Relaxed surfaces of Mo2O3 (Ia-3)

Miller indices refer to the conventional cell with roughly a = 9.9 Å. A slab's termination, or an adsorbate's site, needn't be the most stable one. Unless it was free, the lattice is the bulk crystal's, which may come from another functional.

A (111) slab (48 Mo and 72 O atoms, net moment 2 μB), relaxed in r2SCAN+U:
120
Lattice="14.0334 0 0 7.0163 12.2992 0 0 0 22.4588" pbc="T T F"
O 6.889 10.185 6.207
O 1.665 0.89 6.319
O 12.265 0.786 6.382
O 10.239 9.914 6.443
O 15.46 6.862 6.523
O 3.22 3.841 6.632
O 8.857 7.169 6.561
O 12.137 7.231 6.604
O 14.137 9.862 6.629
O 8.901 0.568 6.651
O 14.371 3.797 6.724
O 17.391 10.43 6.674
Mo 13.732 5.85 6.9
Mo 17.442 5.99 6.924
Mo 15.902 8.853 6.934
Mo 12.129 9.309 6.986
Mo 13.941 11.995 6.961
Mo 19.211 9.387 7.147
Mo 10.239 11.915 7.124
Mo 7.005 12.082 7.094
Mo 12.591 2.72 7.233
Mo 10.5 6.101 7.178
Mo 8.445 9.157 7.19
Mo 1.777 2.575 7.286
Mo 17.746 12.25 7.278
Mo 8.692 2.417 7.401
Mo 7.372 6.137 7.447
Mo 4.918 3.16 7.459
O 6.639 1.846 7.594
O 8.888 4.596 7.592
O 5.418 5.251 7.622
O 12.03 4.641 7.666
O 17.801 7.977 7.675
O 12.065 11.318 7.849
O 3.618 1.516 7.921
O 10.73 2.111 7.931
O 6.656 8.103 7.898
O 8.618 11.117 8.114
O 19.432 11.174 8.147
O 14.057 1.649 8.192
O 13.971 6.072 8.909
O 12.436 8.882 8.98
O 15.589 8.901 8.951
O 10.421 6.218 9.249
O 1.938 3.059 9.328
O 17.282 12.087 9.311
O 17.249 5.639 9.431
O 8.975 8.683 9.402
O 8.554 2.564 9.463
O 5.167 3.108 9.512
O 7.298 5.828 9.487
O 14.392 11.926 9.475
Mo 17.294 7.764 9.739
Mo 6.701 1.589 9.772
Mo 9.023 4.653 9.762
Mo 12.238 5.116 9.752
Mo 5.218 5.227 9.814
Mo 12.637 10.862 9.863
Mo 3.516 1.791 10.012
Mo 10.531 1.781 10.003
Mo 7.031 7.945 9.987
Mo 14.035 7.915 10.007
Mo 14.354 1.979 10.249
Mo 15.47 5.003 10.202
Mo 10.807 8.069 10.212
Mo 8.824 10.646 10.185
Mo 15.871 10.683 10.225
Mo 19.045 11.197 10.215
O 1.865 0.453 10.516
O 17.69 9.652 10.499
O 6.786 10.069 10.467
O 12.498 1.021 10.558
O 13.658 3.921 10.568
O 5.119 7.207 10.57
O 5.086 0.498 10.703
O 10.787 3.792 10.67
O 10.856 10.148 10.795
O 12.445 6.908 11.039
O 15.613 6.987 11.056
O 14.091 9.769 11.092
O 7.017 1.918 11.831
O 8.635 4.659 11.822
O 5.429 4.762 11.892
O 10.324 1.463 12.078
O 3.411 2.062 12.11
O 7.408 7.783 12.067
O 15.99 4.557 12.218
O 10.269 7.925 12.297
O 16.017 11.234 12.308
O 14.42 1.723 12.433
O 8.669 10.629 12.364
O 19.204 11.297 12.398
Mo 6.662 9.742 12.533
Mo 2.106 0.431 12.561
Mo 12.363 1.143 12.611
Mo 5.276 1.017 12.735
Mo 10.327 3.598 12.719
Mo 8.477 0.84 12.803
Mo 8.861 6.472 12.777
Mo 5.601 6.749 12.782
Mo 10.735 9.941 12.832
Mo 7.035 3.798 12.91
Mo 3.802 3.993 12.887
Mo 14.111 3.874 13.077
Mo 15.899 6.598 13.056
Mo 12.151 7 13.056
Mo 17.576 9.922 13.099
Mo 14.377 10.012 13.1
O 10.683 5.457 13.269
O 10.845 11.977 13.339
O 13.697 12.085 13.3
O 12.133 3.009 13.369
O 13.883 6.003 13.421
O 12.528 9.077 13.422
O 3.8 6.005 13.514
O 15.851 8.637 13.491
O 5.282 8.723 13.47
O 8.8 2.803 13.636
O 5.365 2.7 13.698
O 7.188 5.714 13.753

A (111) slab with CO added as an adsorbate (1 C, 48 Mo and 73 O atoms), relaxed in r2SCAN+U with the first 40 atoms held:
122
Lattice="14.0334 0 0 7.0163 12.2992 0 0 0 22.4588" pbc="T T F"
O 6.889 10.185 6.207
O 1.665 0.89 6.319
O 12.265 0.786 6.382
O 10.239 9.914 6.443
O 15.46 6.862 6.523
O 3.22 3.841 6.632
O 8.857 7.169 6.561
O 12.137 7.231 6.604
O 14.137 9.862 6.629
O 8.901 0.568 6.651
O 14.371 3.797 6.724
O 17.391 10.43 6.674
Mo 13.732 5.85 6.9
Mo 17.442 5.99 6.924
Mo 15.902 8.853 6.934
Mo 12.129 9.309 6.986
Mo 13.941 11.995 6.961
Mo 19.211 9.387 7.147
Mo 10.239 11.915 7.124
Mo 7.005 12.082 7.094
Mo 12.591 2.72 7.233
Mo 10.5 6.101 7.178
Mo 8.445 9.157 7.19
Mo 1.777 2.575 7.286
Mo 17.746 12.25 7.278
Mo 8.692 2.417 7.401
Mo 7.372 6.137 7.447
Mo 4.918 3.16 7.459
O 6.639 1.846 7.594
O 8.888 4.596 7.592
O 5.418 5.251 7.622
O 12.03 4.641 7.666
O 17.801 7.977 7.675
O 12.065 11.318 7.849
O 3.618 1.516 7.921
O 10.73 2.111 7.931
O 6.656 8.103 7.898
O 8.618 11.117 8.114
O 19.432 11.174 8.147
O 14.057 1.649 8.192
O 13.959 6.07 8.908
O 15.59 8.909 8.948
O 12.427 8.883 8.979
O 10.444 6.204 9.249
O 1.929 3.069 9.328
O 17.282 12.089 9.311
O 17.25 5.646 9.401
O 8.97 8.68 9.404
O 8.553 2.562 9.462
O 5.165 3.105 9.51
O 7.295 5.823 9.487
O 14.39 11.925 9.478
Mo 17.297 7.769 9.735
Mo 6.697 1.587 9.771
Mo 9.021 4.651 9.76
Mo 12.25 5.11 9.778
Mo 5.211 5.221 9.819
Mo 12.632 10.863 9.862
Mo 3.513 1.795 10.012
Mo 10.53 1.78 10.001
Mo 7.024 7.938 9.989
Mo 14.034 7.923 9.996
Mo 15.479 5.023 10.174
Mo 10.803 8.068 10.208
Mo 8.817 10.646 10.184
Mo 15.872 10.685 10.228
Mo 19.046 11.197 10.216
Mo 14.352 1.999 10.257
O 1.854 0.46 10.504
O 17.693 9.657 10.493
O 6.782 10.062 10.467
O 12.502 1.026 10.553
O 5.114 7.2 10.565
O 5.079 0.497 10.696
O 10.785 3.792 10.661
O 13.674 3.965 10.76
O 10.849 10.145 10.791
O 12.443 6.91 11.02
O 15.621 7.008 11.032
O 14.091 9.77 11.086
O 7.012 1.909 11.83
O 8.624 4.649 11.819
O 5.38 4.736 11.904
O 10.321 1.452 12.075
O 3.414 2.052 12.11
O 16.051 4.588 12.127
O 7.393 7.767 12.07
O 10.267 7.907 12.297
O 16.017 11.223 12.313
O 14.425 1.726 12.41
O 8.665 10.622 12.362
O 19.204 11.287 12.398
Mo 6.657 9.73 12.533
Mo 2.107 0.426 12.552
Mo 12.361 1.141 12.602
Mo 5.275 1.008 12.737
Mo 10.321 3.587 12.71
Mo 8.472 0.83 12.802
Mo 8.846 6.459 12.776
Mo 5.583 6.726 12.799
Mo 10.732 9.926 12.828
Mo 7.016 3.783 12.908
Mo 3.762 3.967 12.95
Mo 14.191 3.863 13.011
Mo 15.934 6.589 13.022
Mo 12.144 6.968 13.032
Mo 17.575 9.91 13.1
Mo 14.376 9.995 13.096
O 12.163 3.038 13.257
O 10.674 5.449 13.264
O 13.911 5.949 13.288
O 10.841 11.962 13.326
O 13.694 12.068 13.29
O 12.527 9.05 13.401
O 15.85 8.624 13.49
O 5.276 8.707 13.467
O 8.792 2.793 13.628
O 3.795 5.996 13.571
O 5.368 2.672 13.722
O 7.172 5.698 13.751
C 14.738 3.577 14.904
O 15.008 3.397 16.015

A (111) slab with CO added as an adsorbate (1 C, 48 Mo and 73 O atoms), relaxed in r2SCAN+U with the first 40 atoms held:
122
Lattice="14.0334 0 0 7.0163 12.2992 0 0 0 22.4588" pbc="T T F"
O 6.889 10.185 6.207
O 1.665 0.89 6.319
O 12.265 0.786 6.382
O 10.239 9.914 6.443
O 15.46 6.862 6.523
O 3.22 3.841 6.632
O 8.857 7.169 6.561
O 12.137 7.231 6.604
O 14.137 9.862 6.629
O 8.901 0.568 6.651
O 14.371 3.797 6.724
O 17.391 10.43 6.674
Mo 13.732 5.85 6.9
Mo 17.442 5.99 6.924
Mo 15.902 8.853 6.934
Mo 12.129 9.309 6.986
Mo 13.941 11.995 6.961
Mo 19.211 9.387 7.147
Mo 10.239 11.915 7.124
Mo 7.005 12.082 7.094
Mo 12.591 2.72 7.233
Mo 10.5 6.101 7.178
Mo 8.445 9.157 7.19
Mo 1.777 2.575 7.286
Mo 17.746 12.25 7.278
Mo 8.692 2.417 7.401
Mo 7.372 6.137 7.447
Mo 4.918 3.16 7.459
O 6.639 1.846 7.594
O 8.888 4.596 7.592
O 5.418 5.251 7.622
O 12.03 4.641 7.666
O 17.801 7.977 7.675
O 12.065 11.318 7.849
O 3.618 1.516 7.921
O 10.73 2.111 7.931
O 6.656 8.103 7.898
O 8.618 11.117 8.114
O 19.432 11.174 8.147
O 14.057 1.649 8.192
O 13.97 6.063 8.907
O 15.593 8.879 8.949
O 12.422 8.881 8.978
O 10.42 6.217 9.249
O 1.945 3.056 9.328
O 17.274 12.07 9.311
O 17.252 5.668 9.413
O 8.976 8.687 9.4
O 14.38 11.927 9.445
O 8.558 2.563 9.463
O 5.172 3.111 9.512
O 7.299 5.833 9.488
Mo 6.709 1.591 9.781
Mo 9.025 4.653 9.761
Mo 12.237 5.109 9.75
Mo 5.219 5.229 9.809
Mo 17.289 7.776 9.771
Mo 12.627 10.863 9.859
Mo 3.525 1.79 10.015
Mo 10.531 1.777 10.003
Mo 14.022 7.907 9.996
Mo 7.036 7.953 9.984
Mo 14.357 1.976 10.247
Mo 15.476 5.001 10.186
Mo 10.802 8.068 10.218
Mo 8.832 10.651 10.186
Mo 15.842 10.679 10.183
Mo 19.02 11.178 10.227
O 1.873 0.455 10.517
O 12.498 1.006 10.544
O 6.785 10.082 10.457
O 13.667 3.919 10.557
O 5.123 7.211 10.564
O 5.098 0.5 10.713
O 10.788 3.787 10.663
O 17.638 9.639 10.731
O 10.856 10.148 10.797
O 12.438 6.904 11.036
O 15.605 6.983 11.03
O 14.069 9.755 11.069
O 7.059 1.896 11.846
O 8.644 4.67 11.82
O 5.439 4.758 11.886
O 10.322 1.487 12.08
O 3.425 2.064 12.11
O 7.408 7.798 12.063
O 16.003 4.566 12.207
O 15.954 11.29 12.185
O 10.275 7.939 12.307
O 14.424 1.73 12.427
O 8.679 10.64 12.362
O 19.19 11.32 12.385
Mo 6.652 9.755 12.518
Mo 2.111 0.438 12.564
Mo 12.362 1.159 12.605
Mo 5.295 1.019 12.748
Mo 10.333 3.617 12.724
Mo 8.865 6.483 12.776
Mo 5.597 6.756 12.753
Mo 10.741 9.954 12.837
Mo 8.514 0.845 12.877
Mo 7.052 3.8 12.911
Mo 3.812 3.993 12.882
Mo 15.922 6.609 13.021
Mo 17.511 10.019 13.048
Mo 14.122 3.888 13.069
Mo 12.166 7.019 13.055
Mo 14.373 10.07 13.061
O 10.694 5.48 13.26
O 5.195 8.749 13.308
O 15.891 8.679 13.323
O 10.853 11.989 13.342
O 12.148 3.028 13.358
O 13.908 6.025 13.397
O 12.545 9.099 13.416
O 13.704 12.105 13.373
O 3.803 6.009 13.504
O 5.378 2.707 13.694
O 8.818 2.847 13.671
O 7.186 5.723 13.738
C 17.476 10.506 14.972
O 17.492 10.726 16.109

A (111) slab with CO added as an adsorbate (1 C, 48 Mo and 73 O atoms, net moment 2 μB), relaxed in r2SCAN+U with the first 40 atoms held:
122
Lattice="14.0334 0 0 7.0163 12.2992 0 0 0 22.4588" pbc="T T F"
O 6.889 10.185 6.207
O 1.665 0.89 6.319
O 12.265 0.786 6.382
O 10.239 9.914 6.443
O 15.46 6.862 6.523
O 3.22 3.841 6.632
O 8.857 7.169 6.561
O 12.137 7.231 6.604
O 14.137 9.862 6.629
O 8.901 0.568 6.651
O 14.371 3.797 6.724
O 17.391 10.43 6.674
Mo 13.732 5.85 6.9
Mo 17.442 5.99 6.924
Mo 15.902 8.853 6.934
Mo 12.129 9.309 6.986
Mo 13.941 11.995 6.961
Mo 19.211 9.387 7.147
Mo 10.239 11.915 7.124
Mo 7.005 12.082 7.094
Mo 12.591 2.72 7.233
Mo 10.5 6.101 7.178
Mo 8.445 9.157 7.19
Mo 1.777 2.575 7.286
Mo 17.746 12.25 7.278
Mo 8.692 2.417 7.401
Mo 7.372 6.137 7.447
Mo 4.918 3.16 7.459
O 6.639 1.846 7.594
O 8.888 4.596 7.592
O 5.418 5.251 7.622
O 12.03 4.641 7.666
O 17.801 7.977 7.675
O 12.065 11.318 7.849
O 3.618 1.516 7.921
O 10.73 2.111 7.931
O 6.656 8.103 7.898
O 8.618 11.117 8.114
O 19.432 11.174 8.147
O 14.057 1.649 8.192
O 13.982 6.074 8.903
O 12.473 8.899 8.965
O 15.628 8.948 8.961
O 10.421 6.211 9.245
O 1.937 3.066 9.326
O 17.29 12.083 9.322
O 17.242 5.675 9.404
O 8.969 8.677 9.398
O 8.553 2.57 9.464
O 5.163 3.117 9.51
O 7.289 5.836 9.489
O 14.389 11.935 9.458
Mo 6.695 1.595 9.77
Mo 9.018 4.667 9.772
Mo 12.241 5.128 9.753
Mo 5.214 5.233 9.808
Mo 17.276 7.758 9.76
Mo 12.599 10.865 9.866
Mo 3.51 1.79 10.012
Mo 10.525 1.793 10.002
Mo 7.031 7.949 9.988
Mo 14.052 7.928 9.991
Mo 14.36 1.975 10.248
Mo 15.468 5.004 10.187
Mo 10.827 8.084 10.193
Mo 8.883 10.633 10.199
Mo 15.843 10.731 10.227
Mo 19.063 11.218 10.217
O 1.865 0.45 10.507
O 12.495 1.014 10.541
O 6.788 10.074 10.474
O 13.666 3.922 10.556
O 5.104 7.213 10.574
O 5.083 0.511 10.692
O 10.781 3.801 10.676
O 17.666 9.658 10.717
O 10.885 10.128 10.818
O 12.48 6.907 11.008
O 15.629 6.998 11.04
O 14.124 9.772 11.077
O 6.991 1.929 11.823
O 8.635 4.739 11.84
O 5.404 4.762 11.886
O 10.317 1.473 12.07
O 3.395 2.059 12.11
O 7.383 7.773 12.075
O 15.992 4.56 12.204
O 10.264 7.835 12.189
O 16.028 11.244 12.319
O 14.406 1.725 12.425
O 8.631 10.605 12.363
O 19.186 11.28 12.383
Mo 6.666 9.739 12.521
Mo 2.107 0.409 12.556
Mo 12.354 1.158 12.603
Mo 5.239 1.007 12.732
Mo 10.315 3.638 12.725
Mo 8.461 0.866 12.776
Mo 5.585 6.727 12.781
Mo 17.562 9.78 12.789
Mo 7.025 3.815 12.906
Mo 3.795 3.972 12.899
Mo 8.85 6.519 12.883
Mo 15.927 6.58 13.032
Mo 12.14 7.002 13.024
Mo 14.112 3.882 13.064
Mo 10.579 9.804 13.051
Mo 14.323 10.049 13.076
O 12.558 9.018 13.336
O 10.837 11.975 13.273
O 13.702 12.082 13.291
O 12.133 3.008 13.35
O 10.665 5.445 13.355
O 13.909 6.021 13.378
O 5.18 8.72 13.401
O 15.923 8.667 13.38
O 8.783 2.809 13.615
O 3.793 5.982 13.55
O 5.362 2.697 13.69
O 7.126 5.696 13.801
C 10.146 9.53 14.981
O 9.93 9.428 16.112

A (111) slab with CO added as an adsorbate (1 C, 48 Mo and 73 O atoms, net moment 2 μB), relaxed in r2SCAN+U with the first 40 atoms held:
122
Lattice="14.0334 0 0 7.0163 12.2992 0 0 0 22.4588" pbc="T T F"
O 6.889 10.185 6.207
O 1.665 0.89 6.319
O 12.265 0.786 6.382
O 10.239 9.914 6.443
O 15.46 6.862 6.523
O 3.22 3.841 6.632
O 8.857 7.169 6.561
O 12.137 7.231 6.604
O 14.137 9.862 6.629
O 8.901 0.568 6.651
O 14.371 3.797 6.724
O 17.391 10.43 6.674
Mo 13.732 5.85 6.9
Mo 17.442 5.99 6.924
Mo 15.902 8.853 6.934
Mo 12.129 9.309 6.986
Mo 13.941 11.995 6.961
Mo 19.211 9.387 7.147
Mo 10.239 11.915 7.124
Mo 7.005 12.082 7.094
Mo 12.591 2.72 7.233
Mo 10.5 6.101 7.178
Mo 8.445 9.157 7.19
Mo 1.777 2.575 7.286
Mo 17.746 12.25 7.278
Mo 8.692 2.417 7.401
Mo 7.372 6.137 7.447
Mo 4.918 3.16 7.459
O 6.639 1.846 7.594
O 8.888 4.596 7.592
O 5.418 5.251 7.622
O 12.03 4.641 7.666
O 17.801 7.977 7.675
O 12.065 11.318 7.849
O 3.618 1.516 7.921
O 10.73 2.111 7.931
O 6.656 8.103 7.898
O 8.618 11.117 8.114
O 19.432 11.174 8.147
O 14.057 1.649 8.192
O 13.986 6.055 8.914
O 12.471 8.875 8.982
O 15.596 8.892 8.953
O 10.425 6.217 9.247
O 1.931 3.059 9.333
O 17.277 12.085 9.309
O 3.21 5.628 9.424
O 8.982 8.688 9.388
O 8.551 2.566 9.463
O 5.162 3.106 9.512
O 7.299 5.831 9.486
O 14.395 11.928 9.481
Mo 17.289 7.752 9.749
Mo 6.699 1.59 9.774
Mo 9.024 4.655 9.761
Mo 12.243 5.115 9.754
Mo 5.217 5.225 9.807
Mo 12.645 10.858 9.862
Mo 3.508 1.79 10.009
Mo 10.525 1.782 10.001
Mo 14.068 7.892 10.023
Mo 7.04 7.953 9.977
Mo 15.475 5.008 10.241
Mo 10.819 8.076 10.19
Mo 8.822 10.65 10.179
Mo 15.871 10.675 10.221
Mo 19.038 11.195 10.21
Mo 14.344 1.982 10.251
O 1.855 0.454 10.514
O 17.69 9.646 10.504
O 6.785 10.075 10.462
O 12.487 1.019 10.557
O 13.656 3.922 10.586
O 5.129 7.209 10.558
O 5.084 0.5 10.703
O 10.786 3.792 10.671
O 10.854 10.153 10.781
O 12.445 6.916 11.037
O 15.653 6.971 11.109
O 14.1 9.752 11.089
O 7.014 1.919 11.836
O 8.635 4.655 11.822
O 5.481 4.762 11.868
O 10.303 1.464 12.073
O 3.387 2.075 12.104
O 7.429 7.813 12.056
O 15.935 4.553 12.281
O 10.249 7.939 12.266
O 15.993 11.24 12.299
O 14.397 1.712 12.437
O 8.66 10.638 12.359
O 19.179 11.292 12.394
Mo 6.651 9.756 12.526
Mo 2.091 0.437 12.558
Mo 12.34 1.132 12.61
Mo 5.255 1.033 12.732
Mo 10.317 3.593 12.722
Mo 5.625 6.765 12.726
Mo 8.465 0.843 12.819
Mo 3.804 4.034 12.808
Mo 8.854 6.477 12.763
Mo 10.721 9.95 12.82
Mo 7.042 3.801 12.914
Mo 12.096 7.007 13.046
Mo 14.06 3.845 13.102
Mo 17.545 9.916 13.081
Mo 14.345 10.038 13.089
Mo 15.798 6.564 13.201
O 10.661 5.458 13.276
O 3.793 6.069 13.269
O 10.836 11.986 13.332
O 13.676 12.099 13.322
O 12.099 2.982 13.402
O 13.777 5.964 13.417
O 15.815 8.625 13.446
O 5.26 8.728 13.436
O 12.509 9.088 13.414
O 5.334 2.732 13.664
O 8.797 2.804 13.653
O 7.19 5.726 13.747
C 15.879 6.268 15.308
O 15.918 6.173 16.438

A (111) slab with CO added as an adsorbate (1 C, 48 Mo and 73 O atoms, net moment 2 μB), relaxed in r2SCAN+U with the first 40 atoms held:
122
Lattice="14.0334 0 0 7.0163 12.2992 0 0 0 22.4588" pbc="T T F"
O 6.889 10.185 6.207
O 1.665 0.89 6.319
O 12.265 0.786 6.382
O 10.239 9.914 6.443
O 15.46 6.862 6.523
O 3.22 3.841 6.632
O 8.857 7.169 6.561
O 12.137 7.231 6.604
O 14.137 9.862 6.629
O 8.901 0.568 6.651
O 14.371 3.797 6.724
O 17.391 10.43 6.674
Mo 13.732 5.85 6.9
Mo 17.442 5.99 6.924
Mo 15.902 8.853 6.934
Mo 12.129 9.309 6.986
Mo 13.941 11.995 6.961
Mo 19.211 9.387 7.147
Mo 10.239 11.915 7.124
Mo 7.005 12.082 7.094
Mo 12.591 2.72 7.233
Mo 10.5 6.101 7.178
Mo 8.445 9.157 7.19
Mo 1.777 2.575 7.286
Mo 17.746 12.25 7.278
Mo 8.692 2.417 7.401
Mo 7.372 6.137 7.447
Mo 4.918 3.16 7.459
O 6.639 1.846 7.594
O 8.888 4.596 7.592
O 5.418 5.251 7.622
O 12.03 4.641 7.666
O 17.801 7.977 7.675
O 12.065 11.318 7.849
O 3.618 1.516 7.921
O 10.73 2.111 7.931
O 6.656 8.103 7.898
O 8.618 11.117 8.114
O 19.432 11.174 8.147
O 14.057 1.649 8.192
O 13.983 6.075 8.902
O 12.476 8.9 8.964
O 15.63 8.951 8.962
O 10.421 6.211 9.245
O 1.937 3.066 9.326
O 17.29 12.083 9.322
O 17.243 5.675 9.404
O 8.969 8.676 9.397
O 8.553 2.57 9.464
O 5.163 3.117 9.511
O 7.29 5.836 9.489
O 14.389 11.936 9.459
Mo 6.695 1.595 9.77
Mo 9.017 4.667 9.771
Mo 12.242 5.129 9.753
Mo 5.214 5.233 9.808
Mo 17.277 7.758 9.76
Mo 12.6 10.865 9.867
Mo 3.51 1.79 10.012
Mo 10.525 1.794 10.002
Mo 7.032 7.949 9.988
Mo 14.054 7.928 9.99
Mo 14.359 1.975 10.248
Mo 15.468 5.004 10.188
Mo 10.829 8.084 10.189
Mo 8.882 10.633 10.198
Mo 15.844 10.732 10.229
Mo 19.063 11.217 10.217
O 1.865 0.45 10.506
O 12.495 1.014 10.541
O 6.788 10.073 10.473
O 13.667 3.922 10.555
O 5.105 7.213 10.572
O 5.083 0.511 10.692
O 10.78 3.801 10.677
O 17.667 9.657 10.717
O 10.885 10.127 10.817
O 12.483 6.909 11.008
O 15.63 6.998 11.041
O 14.123 9.771 11.077
O 6.992 1.93 11.823
O 8.635 4.742 11.841
O 5.404 4.762 11.886
O 10.317 1.473 12.07
O 3.395 2.061 12.109
O 7.384 7.773 12.075
O 15.992 4.56 12.206
O 10.264 7.834 12.183
O 16.028 11.243 12.322
O 14.407 1.725 12.426
O 8.632 10.603 12.362
O 19.187 11.28 12.383
Mo 6.668 9.739 12.52
Mo 2.107 0.408 12.554
Mo 12.355 1.157 12.603
Mo 5.239 1.008 12.731
Mo 10.315 3.639 12.725
Mo 8.461 0.866 12.776
Mo 5.586 6.727 12.784
Mo 17.561 9.779 12.79
Mo 7.025 3.816 12.904
Mo 3.795 3.973 12.9
Mo 8.851 6.521 12.884
Mo 15.925 6.581 13.033
Mo 12.139 7.004 13.023
Mo 10.575 9.8 13.049
Mo 14.111 3.882 13.065
Mo 14.32 10.049 13.077
O 12.553 9.02 13.338
O 10.838 11.974 13.269
O 13.702 12.083 13.291
O 12.133 3.007 13.351
O 10.666 5.446 13.355
O 13.907 6.021 13.378
O 5.181 8.719 13.4
O 15.921 8.668 13.381
O 3.793 5.984 13.55
O 8.782 2.81 13.614
O 5.361 2.697 13.69
O 7.123 5.7 13.799
C 10.054 9.528 14.953
O 9.747 9.43 16.065

A (111) slab with CO added as an adsorbate (1 C, 48 Mo and 73 O atoms), relaxed in r2SCAN+U with the first 40 atoms held:
122
Lattice="14.0334 0 0 7.0163 12.2992 0 0 0 22.4588" pbc="T T F"
O 6.889 10.185 6.207
O 1.665 0.89 6.319
O 12.265 0.786 6.382
O 10.239 9.914 6.443
O 15.46 6.862 6.523
O 3.22 3.841 6.632
O 8.857 7.169 6.561
O 12.137 7.231 6.604
O 14.137 9.862 6.629
O 8.901 0.568 6.651
O 14.371 3.797 6.724
O 17.391 10.43 6.674
Mo 13.732 5.85 6.9
Mo 17.442 5.99 6.924
Mo 15.902 8.853 6.934
Mo 12.129 9.309 6.986
Mo 13.941 11.995 6.961
Mo 19.211 9.387 7.147
Mo 10.239 11.915 7.124
Mo 7.005 12.082 7.094
Mo 12.591 2.72 7.233
Mo 10.5 6.101 7.178
Mo 8.445 9.157 7.19
Mo 1.777 2.575 7.286
Mo 17.746 12.25 7.278
Mo 8.692 2.417 7.401
Mo 7.372 6.137 7.447
Mo 4.918 3.16 7.459
O 6.639 1.846 7.594
O 8.888 4.596 7.592
O 5.418 5.251 7.622
O 12.03 4.641 7.666
O 17.801 7.977 7.675
O 12.065 11.318 7.849
O 3.618 1.516 7.921
O 10.73 2.111 7.931
O 6.656 8.103 7.898
O 8.618 11.117 8.114
O 19.432 11.174 8.147
O 14.057 1.649 8.192
O 13.959 6.071 8.909
O 15.589 8.91 8.949
O 12.426 8.882 8.979
O 10.444 6.203 9.25
O 1.93 3.069 9.328
O 17.282 12.087 9.311
O 17.25 5.648 9.401
O 8.971 8.68 9.404
O 8.553 2.561 9.463
O 5.165 3.106 9.51
O 7.295 5.823 9.488
O 14.389 11.924 9.474
Mo 17.296 7.771 9.736
Mo 6.697 1.586 9.771
Mo 9.022 4.65 9.76
Mo 12.25 5.11 9.778
Mo 5.212 5.222 9.818
Mo 12.631 10.863 9.862
Mo 3.514 1.796 10.013
Mo 10.53 1.779 10.001
Mo 7.025 7.938 9.988
Mo 14.033 7.925 9.997
Mo 15.478 5.023 10.173
Mo 10.803 8.067 10.21
Mo 8.819 10.645 10.185
Mo 15.87 10.687 10.231
Mo 19.045 11.196 10.216
Mo 14.353 1.998 10.256
O 1.855 0.46 10.504
O 17.69 9.656 10.498
O 6.783 10.062 10.466
O 12.503 1.025 10.553
O 5.114 7.201 10.569
O 5.079 0.497 10.696
O 10.785 3.792 10.661
O 13.674 3.962 10.758
O 10.85 10.143 10.793
O 12.443 6.908 11.023
O 15.618 7.008 11.033
O 14.088 9.771 11.089
O 7.01 1.906 11.83
O 8.624 4.646 11.818
O 5.378 4.732 11.901
O 10.325 1.449 12.076
O 3.414 2.05 12.111
O 16.051 4.587 12.125
O 7.394 7.764 12.067
O 10.268 7.904 12.3
O 16.019 11.219 12.317
O 14.426 1.726 12.408
O 8.666 10.619 12.361
O 19.205 11.285 12.397
Mo 6.658 9.727 12.532
Mo 2.108 0.424 12.553
Mo 12.364 1.139 12.603
Mo 5.275 1.004 12.739
Mo 10.322 3.585 12.709
Mo 8.472 0.826 12.798
Mo 8.847 6.455 12.778
Mo 5.582 6.724 12.788
Mo 10.733 9.923 12.83
Mo 7.015 3.782 12.908
Mo 3.761 3.965 12.948
Mo 14.192 3.863 13.009
Mo 15.934 6.587 13.022
Mo 12.145 6.964 13.034
Mo 17.579 9.906 13.102
Mo 14.377 9.99 13.098
O 12.163 3.038 13.255
O 10.675 5.446 13.264
O 13.912 5.946 13.293
O 10.841 11.959 13.328
O 13.697 12.064 13.287
O 12.527 9.046 13.403
O 15.852 8.621 13.491
O 5.282 8.702 13.466
O 8.793 2.789 13.625
O 3.795 5.996 13.567
O 5.369 2.67 13.719
O 7.173 5.696 13.75
C 14.74 3.521 14.891
O 15.006 3.272 15.99
